Relaxed point defects in BaV8O21 (P-1)

Each is one defect in a periodic cell, named by the atoms that it adds and removes. Nearby atoms may have rearranged, and its site needn't be the most stable one. Unless it was free, the lattice is the bulk crystal's, which may come from another functional.

One interstitial Si atom (Ba4O84SiV32, charge +2), loosely relaxed in r2SCAN:
121
Lattice="5.3389 -7.5498 -0.042 8.8774 7.5306 0.0558 0.0222 0.1539 14.8625" pbc="T T T"
O 7.111 -2.969 0.426
O 10.674 -2.93 0.436
O 3.568 -2.963 0.463
O 8.88 4.565 0.495
O 7.12 -5.791 0.677
O 5.339 1.749 0.702
O 8.889 1.728 0.726
O 12.443 1.73 0.716
V 5.334 -2.872 1.017
V 8.885 -2.83 1.011
V 5.352 -6.198 1.067
V 3.56 1.321 1.091
V 7.108 1.324 1.097
V 10.669 1.346 1.114
V 7.106 4.678 1.064
V 10.663 4.676 1.088
O 8.914 -4.314 2.036
O 5.345 -4.327 2.061
O 1.772 -1.68 2.099
O 5.351 -1.685 2.1
O 8.871 -1.646 2.068
O 7.099 3.217 2.103
O 10.654 3.186 2.114
O 7.123 5.859 2.154
O 5.338 -6.861 2.548
O 10.722 0.628 2.561
O 3.603 0.681 2.582
O 7.073 0.664 2.578
O 7.185 -5.058 3.839
O 5.377 2.372 3.87
O 12.496 2.389 3.876
O 8.909 2.471 3.898
V 3.712 2.923 3.936
V 5.517 -4.666 3.971
V 7.259 2.885 3.987
V 10.826 2.888 4.017
O 5.462 -3.183 4.615
O 9.073 -3.177 4.569
Ba 5.305 -0.422 4.56
Ba 12.498 -0.391 4.592
O 7.21 4.364 4.648
O 10.845 4.346 4.668
O 5.345 -5.764 5.556
O 3.607 1.831 5.647
O 10.672 1.762 5.598
O 7.045 1.811 5.671
O 3.682 -1.371 6.607
O 6.949 -1.279 6.647
O 10.786 -1.128 6.629
O 8.883 6.234 6.638
O 5.339 3.445 6.864
O 3.573 -4.379 7.045
O 7.164 -4.329 7.05
V 3.59 2.768 7.049
V 5.341 -4.963 7.093
V 10.654 2.581 7.115
V 7.047 2.726 7.095
O 8.818 3.185 7.103
O 8.904 -2.938 7.683
V 10.693 -2.31 7.716
V 3.578 -2.496 7.759
V 7.083 -2.429 7.769
O 10.657 4.448 7.798
O 7.096 4.54 7.846
V 8.908 5.097 7.779
O 5.353 -3.129 7.897
O 5.403 -6.129 8.204
O 10.572 1.441 8.253
O 3.956 1.715 8.392
O 6.637 1.674 8.43
O 3.505 -1.63 9.263
O 7.18 -1.609 9.302
O 10.64 -1.574 9.289
O 8.935 5.904 9.311
Si 5.278 1.69 9.529
O 5.274 3.298 10.024
O 3.344 -4.234 10.13
O 7.04 -4.24 10.15
O 8.785 3.276 10.195
Ba 1.685 0.485 10.255
Ba 8.979 0.505 10.271
V 3.379 -2.794 10.821
V 6.926 -2.771 10.834
V 10.56 -2.744 10.855
O 5.276 -2.428 10.941
V 8.745 4.749 10.871
O 8.911 -2.411 10.974
O 7.078 5.148 10.993
O 10.594 5.236 11.051
O 10.637 -0.71 12.165
O 3.512 -0.58 12.222
O 7.177 -0.644 12.183
O 8.908 6.944 12.288
O 7.112 -5.789 12.654
O 3.571 -3.128 12.714
O 7.133 -3.146 12.708
O 5.381 1.697 12.719
O 8.91 1.746 12.71
O 12.47 1.739 12.719
O 5.377 4.37 12.748
O 8.898 4.391 12.763
V 3.59 -4.616 13.732
V 7.145 -4.609 13.746
V 3.576 -1.268 13.687
V 7.133 -1.265 13.691
V 10.692 -1.262 13.714
V 5.364 2.894 13.768
V 8.916 2.935 13.795
V 8.901 6.286 13.774
O 1.806 -1.667 14.106
O 5.357 -1.67 14.076
O 8.911 -1.687 14.082
O 7.135 5.864 14.138
O 5.369 -4.495 14.323
O 3.577 3.014 14.333
O 7.141 3.03 14.372
O 10.683 3.028 14.363
O 3.582 0.105 14.847
O 7.135 0.112 14.81
O 10.689 0.136 14.762
O 8.908 7.656 14.898
